Relaxed structures from a DFT study of Cl on O's site in amorphous Ga-Zn oxide (Ga:Zn = 1:2)

They can include metastable forms and reference structures, such as a clean host or a free molecule. Learned potentials proposed many of the starting structures, and made any amorphous part.

A periodic cell (ClGa24O83Zn48, charge -1), relaxed in HSE06:
156
Lattice="12.448 0 0 0 12.448 0 0 0 12.448" pbc="T T T"
O 6.386 12.442 0.039
Zn 8.95 2.701 0.127
O 10.778 5.928 0.122
Zn 6.458 4.293 0.213
Ga 8.977 5.739 0.21
Zn 12.398 10.482 0.154
Ga 8.235 12.23 0.16
Ga 11.766 4.401 0.278
Zn 9.349 8.969 0.275
O 11.433 12.195 0.286
Zn 4.785 7.212 0.475
Ga 2.627 1.68 0.594
Zn 11.91 7.354 0.749
O 2.915 12.305 0.681
O 2.937 7.543 0.761
O 7.139 2.637 0.949
O 10.806 2.952 0.893
Zn 12.183 1.472 0.975
O 5.677 9.008 1.069
Zn 5.604 1.342 1.232
O 4.119 2.588 1.2
O 6.147 5.981 1.188
Zn 7.158 7.702 1.343
O 0.645 4.95 1.358
O 8.875 12.017 1.836
O 1.377 2.19 2.015
O 8.799 5.188 1.996
O 8.669 8.584 2.041
O 0.27 10.632 2.118
Zn 10.684 11.42 2.108
Zn 2.041 11.532 2.259
Zn 2.666 6.866 2.587
O 12.221 7.775 2.572
Ga 4.862 9.365 2.713
Ga 1.139 3.914 2.814
Zn 10.175 4.057 2.763
Zn 7.333 2.552 2.904
Zn 7.051 5.392 2.902
O 6.317 0.872 3.04
Zn 4.28 3.49 2.982
O 3.225 10.112 2.985
O 2.803 4.81 3.102
O 4.497 7.582 3.144
Zn 7.471 11.761 3.111
O 9.175 2.515 3.279
Ga 12.276 9.406 3.396
O 6.16 10.434 3.451
Cl 11.703 0.551 3.568
O 10.504 9.999 3.638
Ga 2.156 1.144 3.699
O 6.099 3.869 3.677
O 11.847 4.43 3.79
Ga 9.115 8.531 3.762
Zn 11.87 6.388 3.917
O 7.172 6.878 4.159
O 3.838 2.028 4.281
O 1.564 6.854 4.341
Zn 3.405 11.292 4.417
Ga 9.795 1.368 4.462
O 1.356 2.753 4.506
O 10.116 7.181 4.557
Ga 5.455 7.279 4.707
Zn 5.427 0.956 4.75
Zn 2.783 5.472 4.949
O 8.807 12.353 4.89
O 0.574 9.57 5.115
O 8.271 9.379 5.163
Zn 9.731 10.712 5.35
Zn 12.186 3.21 5.425
Zn 8.511 6.179 5.435
Zn 6.424 10.258 5.38
O 2.165 0.056 5.479
O 4.63 5.874 5.512
Zn 6.596 3.618 5.635
O 8.357 4.322 5.675
O 5.194 8.797 5.652
O 4.779 11.748 5.668
Ga 1.122 7.919 5.782
O 10.611 2.16 5.869
Zn 2.816 2.609 5.871
O 6.618 1.638 6.158
Zn 0.891 11.273 6.214
Zn 10.559 7.926 6.437
O 12.185 6.931 6.47
O 2.727 4.458 6.641
Zn 8.04 0.429 6.682
Zn 9.464 3.43 6.921
O 2.436 7.963 7.03
Zn 3.928 9.261 6.979
O 10.245 9.803 7.007
Ga 3.549 12.326 6.983
O 8.797 7.238 7.067
O 7.334 11.038 7.06
Ga 4.438 5.125 7.17
O 0.062 2.871 7.349
Zn 8.227 9.132 7.324
O 11.898 12.097 7.329
O 3.337 1.671 7.449
O 5.666 3.865 7.37
O 2.572 10.741 7.365
Ga 11.34 1.433 7.759
O 9.365 1.411 7.92
Zn 5.588 1.975 7.871
Zn 1.561 3.833 8.048
O 10.225 4.768 8.028
Zn 11.812 5.904 8.132
Ga 11.182 10.686 8.326
O 4.917 0.103 8.443
O 5.189 9.585 8.414
Ga 6.084 11.152 8.422
O 4.1 6.234 8.563
Ga 9.19 6.202 8.575
Ga 2.472 7.072 8.6
O 1.179 5.774 8.928
O 12.42 9.613 9.125
Zn 1.746 10.316 9.111
O 10.675 7.107 9.226
O 7.992 8.985 9.314
Zn 3.022 1.146 9.39
O 7.61 5.853 9.365
O 6.788 2.183 9.55
Zn 8.412 1.136 9.563
O 2.097 2.924 9.634
O 11.666 1.448 9.675
O 10.1 11.264 9.721
O 7.218 11.85 9.755
Zn 7.145 4.074 9.936
O 2.667 8.367 9.937
O 2.147 11.977 9.986
Zn 4.602 9.013 10.104
Ga 8.464 10.512 10.119
Ga 0.526 2.462 10.44
Zn 4.639 5.905 10.387
Zn 7.295 7.472 10.397
Zn 11.608 8.276 10.36
Zn 5.788 0.828 10.669
Ga 1.241 5.49 10.824
Zn 10.86 0.213 10.941
O 12.409 4.176 10.994
O 5.494 4.308 10.99
O 5.418 7.537 11.037
O 4.018 1.517 11.079
Zn 3.751 3.42 11.063
O 2.957 5.199 11.229
O 4.511 10.615 11.18
O 9.05 1.003 11.476
O 0.625 7.148 11.459
Ga 2.904 11.413 11.542
O 8.362 4.323 11.656
Ga 2.097 8.245 11.765
O 1.681 10.009 11.938
O 1.087 1.72 11.986
O 8.229 10.446 11.96
O 8.293 7.371 12.109
O 11.181 8.992 12.175
Zn 5.942 10.533 12.421

A periodic cell (Ga24O84Zn48), relaxed in r2SCAN:
156
Lattice="12.448 0 0 0 12.448 0 0 0 12.448" pbc="T T T"
Zn 6.093 10.544 0.042
O 6.489 0.042 0.118
Zn 12.303 10.508 0.098
Zn 8.889 2.743 0.169
O 10.8 5.942 0.24
Ga 8.357 12.265 0.23
Zn 6.441 4.38 0.291
Ga 11.761 4.383 0.299
Ga 8.985 5.802 0.277
Zn 9.346 9.002 0.303
O 11.384 12.196 0.254
Zn 4.801 7.311 0.486
Zn 11.91 7.427 0.741
O 2.951 12.368 0.717
O 2.951 7.598 0.849
Ga 2.428 1.662 0.87
O 10.718 2.997 0.927
Zn 11.952 1.465 1.034
O 7.075 2.69 0.995
O 4.015 2.57 1.135
O 5.736 9.029 1.144
Zn 5.585 1.349 1.283
O 6.086 6.043 1.264
O 0.712 4.765 1.362
Zn 7.193 7.694 1.505
Zn 2.19 10.726 1.522
O 8.987 12.059 1.901
O 8.73 5.253 2.057
O 8.736 8.608 2.085
O 0.297 10.703 2.149
O 1.181 1.984 2.233
Zn 10.827 11.561 2.276
O 12.352 7.819 2.549
Zn 2.66 6.974 2.676
Zn 10.096 4.141 2.834
Ga 4.954 9.507 2.787
Ga 1.083 3.913 2.93
O 3.481 10.568 2.873
Zn 7.357 2.541 2.951
Zn 4.225 3.304 3.042
Zn 6.965 5.366 2.963
O 6.354 0.85 3.061
O 2.799 4.653 3.195
Zn 7.607 11.798 3.198
O 11.46 0.741 3.288
O 9.177 2.562 3.348
O 4.403 7.801 3.337
Ga 12.338 9.446 3.425
O 6.358 10.408 3.523
O 6.034 3.813 3.706
O 10.585 10.063 3.7
Ga 0.728 1.128 3.849
O 11.79 4.532 3.83
Ga 9.198 8.634 3.807
Zn 11.87 6.474 3.895
Zn 3.439 12.078 4.031
O 3.843 1.721 4.224
O 7.14 6.89 4.162
Ga 10.027 1.333 4.322
O 1.599 6.777 4.369
O 1.115 2.788 4.63
O 10.17 7.247 4.588
O 1.593 12.252 4.665
Zn 5.59 0.991 4.841
Ga 5.467 7.339 4.803
O 8.97 12.361 4.862
Zn 2.838 5.404 4.985
O 8.351 9.422 5.239
O 0.567 9.452 5.163
Zn 8.544 6.242 5.409
Zn 6.472 10.296 5.434
Zn 9.849 10.733 5.446
Zn 12.052 3.582 5.595
Zn 6.646 3.677 5.615
O 8.414 4.369 5.614
O 4.643 5.895 5.568
O 4.689 11.776 5.551
Zn 2.771 2.426 5.693
O 10.751 2.122 5.82
Ga 1.135 7.822 5.837
O 5.409 8.759 5.922
Zn 0.914 11.213 6.14
O 6.809 1.684 6.162
O 12.214 6.801 6.523
Zn 10.635 7.89 6.541
Zn 8.221 0.432 6.635
O 2.833 4.256 6.609
Zn 9.445 3.379 6.866
Zn 3.916 9.279 6.943
Ga 3.668 12.208 7.011
O 8.818 7.25 7.076
O 2.47 7.94 7.07
O 10.316 9.782 7.082
O 7.352 11.117 7.071
O 2.71 1.295 7.233
Ga 4.459 5.084 7.207
Zn 8.247 9.139 7.322
O 2.515 10.753 7.255
O 11.952 12.124 7.29
O 5.734 3.851 7.367
O 12.436 3.109 7.457
Ga 11.431 1.487 7.712
O 9.452 1.463 7.89
Zn 5.947 2.034 7.931
O 10.151 4.722 8.034
Zn 1.662 3.809 8.073
Zn 11.824 5.724 8.193
O 4.986 0.321 8.277
Ga 11.255 10.737 8.352
Ga 6.113 11.279 8.438
O 4.967 9.888 8.485
O 4.088 6.154 8.631
Ga 9.181 6.199 8.577
Ga 2.499 7.08 8.665
O 1.227 5.745 8.975
Zn 3.008 1.184 9.185
O 10.716 7.068 9.2
O 0.026 9.68 9.215
Zn 1.831 10.334 9.152
O 7.906 9.056 9.311
O 7.598 5.915 9.404
Zn 8.591 1.18 9.566
O 6.976 2.26 9.616
O 11.767 1.44 9.651
O 2.182 2.892 9.692
O 10.094 11.339 9.691
O 7.245 11.949 9.768
Zn 7.203 4.154 10.03
O 2.667 8.42 9.987
O 2.269 11.995 9.963
Ga 8.47 10.562 10.119
Zn 4.61 9.093 10.162
Zn 11.633 8.253 10.327
Zn 7.279 7.523 10.442
Ga 0.574 2.474 10.493
Zn 4.609 5.835 10.481
Zn 6.058 0.931 10.779
Zn 10.911 0.252 10.911
Ga 1.285 5.466 10.88
O 4.158 1.298 10.95
O 12.397 4.188 10.996
O 5.372 7.544 11.028
O 5.491 4.225 11.057
Zn 3.786 3.269 11.292
O 4.628 10.669 11.289
O 2.974 5.097 11.351
Ga 3.366 11.977 11.411
O 9.097 1.061 11.502
O 0.65 7.137 11.49
O 8.346 4.393 11.726
Ga 2.087 8.283 11.825
O 8.257 10.492 11.973
O 1.013 1.815 12.131
O 11.156 8.987 12.126
O 8.264 7.416 12.161
O 1.688 10.016 12.192
